Relaxed structures from a DFT study of hexafluorobutadiene adsorbed on bare Ir(111)

They can include metastable forms and reference structures, such as a clean host or a free molecule. Learned potentials proposed many of the starting structures, and made any amorphous part.

A slab (C4F6Ir64), relaxed in rev-vdW-DF2 with the first 32 atoms held:
74
Lattice="10.9141 0 0 -5.4571 9.4519 0 0 0 28.182" pbc="T T F"
Ir 0 1.575 5.033
Ir 2.729 1.575 5.033
Ir 5.457 1.575 5.033
Ir 8.186 1.575 5.033
Ir -1.364 3.938 5.033
Ir 1.364 3.938 5.033
Ir 4.092 3.938 5.033
Ir 6.821 3.938 5.033
Ir -2.729 6.302 5.033
Ir 0 6.302 5.033
Ir 2.729 6.302 5.033
Ir 5.457 6.302 5.033
Ir -4.092 8.664 5.033
Ir -1.364 8.664 5.033
Ir 1.364 8.664 5.033
Ir 4.092 8.664 5.033
Ir 1.364 0.788 7.26
Ir 4.092 0.788 7.26
Ir 6.821 0.788 7.26
Ir 9.55 0.788 7.26
Ir 0 3.15 7.26
Ir 2.729 3.15 7.26
Ir 5.457 3.15 7.26
Ir 8.186 3.15 7.26
Ir -1.364 5.514 7.26
Ir 1.364 5.514 7.26
Ir 4.092 5.514 7.26
Ir 6.821 5.514 7.26
Ir -2.729 7.877 7.26
Ir 0 7.877 7.26
Ir 2.729 7.877 7.26
Ir 5.457 7.877 7.26
Ir 4.098 2.357 9.448
Ir -1.364 2.374 9.454
Ir 1.365 2.362 9.453
Ir 6.826 2.361 9.456
Ir -2.712 4.734 9.474
Ir -0.008 4.732 9.469
Ir 2.723 4.722 9.455
Ir 5.47 4.724 9.453
Ir -4.074 7.082 9.462
Ir -1.356 7.085 9.483
Ir 1.356 7.082 9.456
Ir 4.095 7.085 9.454
Ir -5.447 9.445 9.454
Ir -2.712 9.441 9.457
Ir -0.002 9.44 9.457
Ir 2.724 9.446 9.457
Ir -0.004 1.558 11.625
Ir 2.732 1.59 11.627
Ir 5.456 1.574 11.635
Ir 8.182 1.569 11.636
Ir 1.403 3.923 11.629
Ir 4.106 3.937 11.633
Ir 6.813 3.928 11.642
Ir 2.734 6.3 11.635
Ir 5.449 6.294 11.636
Ir -4.133 8.678 11.622
Ir 1.367 8.66 11.634
Ir 4.081 8.663 11.636
Ir -1.355 3.909 11.724
Ir -2.752 6.309 11.729
Ir 0.021 6.288 11.738
Ir -1.373 8.683 11.736
C -0.934 4.376 13.708
C -0.727 5.899 13.694
C -2.03 6.682 13.693
C -1.825 8.206 13.711
F 0.256 3.788 14.139
F -3.022 8.789 14.132
F -1.873 3.928 14.585
F -0.896 8.653 14.6
F -2.9 6.309 14.701
F 0.14 6.272 14.705

A slab (C4F6Ir64), relaxed in vdW-DF2 with the first 32 atoms held:
74
Lattice="11.2731 0 0 -5.6365 9.7628 0 0 0 29.1088" pbc="T T F"
Ir 0 1.627 5.198
Ir 2.818 1.627 5.198
Ir 5.637 1.627 5.198
Ir 8.455 1.627 5.198
Ir -1.409 4.068 5.198
Ir 1.409 4.068 5.198
Ir 4.227 4.068 5.198
Ir 7.045 4.068 5.198
Ir -2.818 6.509 5.198
Ir 0 6.509 5.198
Ir 2.818 6.509 5.198
Ir 5.637 6.509 5.198
Ir -4.227 8.949 5.198
Ir -1.409 8.949 5.198
Ir 1.409 8.949 5.198
Ir 4.227 8.949 5.198
Ir 1.409 0.814 7.499
Ir 4.227 0.814 7.499
Ir 7.045 0.814 7.499
Ir 9.864 0.814 7.499
Ir 0 3.254 7.499
Ir 2.818 3.254 7.499
Ir 5.637 3.254 7.499
Ir 8.455 3.254 7.499
Ir -1.409 5.695 7.499
Ir 1.409 5.695 7.499
Ir 4.227 5.695 7.499
Ir 7.045 5.695 7.499
Ir -2.818 8.136 7.499
Ir 0 8.136 7.499
Ir 2.818 8.136 7.499
Ir 5.637 8.136 7.499
Ir 1.407 2.441 9.758
Ir 4.231 2.433 9.751
Ir 7.049 2.439 9.761
Ir -1.414 2.459 9.761
Ir -2.8 4.895 9.785
Ir -0.013 4.891 9.777
Ir 2.809 4.88 9.759
Ir 5.65 4.881 9.757
Ir -4.206 7.315 9.767
Ir -1.402 7.317 9.792
Ir 1.392 7.314 9.764
Ir 4.225 7.319 9.759
Ir -2.801 9.748 9.764
Ir -0.009 9.746 9.765
Ir -5.629 9.758 9.757
Ir 2.806 9.758 9.761
Ir -0.01 1.61 12.002
Ir 2.82 1.642 12.005
Ir 5.633 1.625 12.016
Ir 8.45 1.622 12.015
Ir 1.461 4.048 12.003
Ir 4.243 4.067 12.012
Ir 7.032 4.058 12.024
Ir 2.821 6.509 12.015
Ir 5.627 6.502 12.015
Ir 1.408 8.944 12.015
Ir -4.283 8.968 11.993
Ir 4.21 8.95 12.014
Ir -1.403 4.035 12.135
Ir -2.855 6.523 12.137
Ir 0.03 6.487 12.149
Ir -1.416 8.974 12.152
C -1.008 4.56 14.149
C -0.787 6.089 14.133
C -2.075 6.911 14.131
C -1.853 8.44 14.153
F 0.181 3.946 14.61
F -3.05 9.051 14.603
F -1.982 4.121 15.031
F -0.892 8.878 15.049
F -2.963 6.543 15.162
F 0.097 6.455 15.17
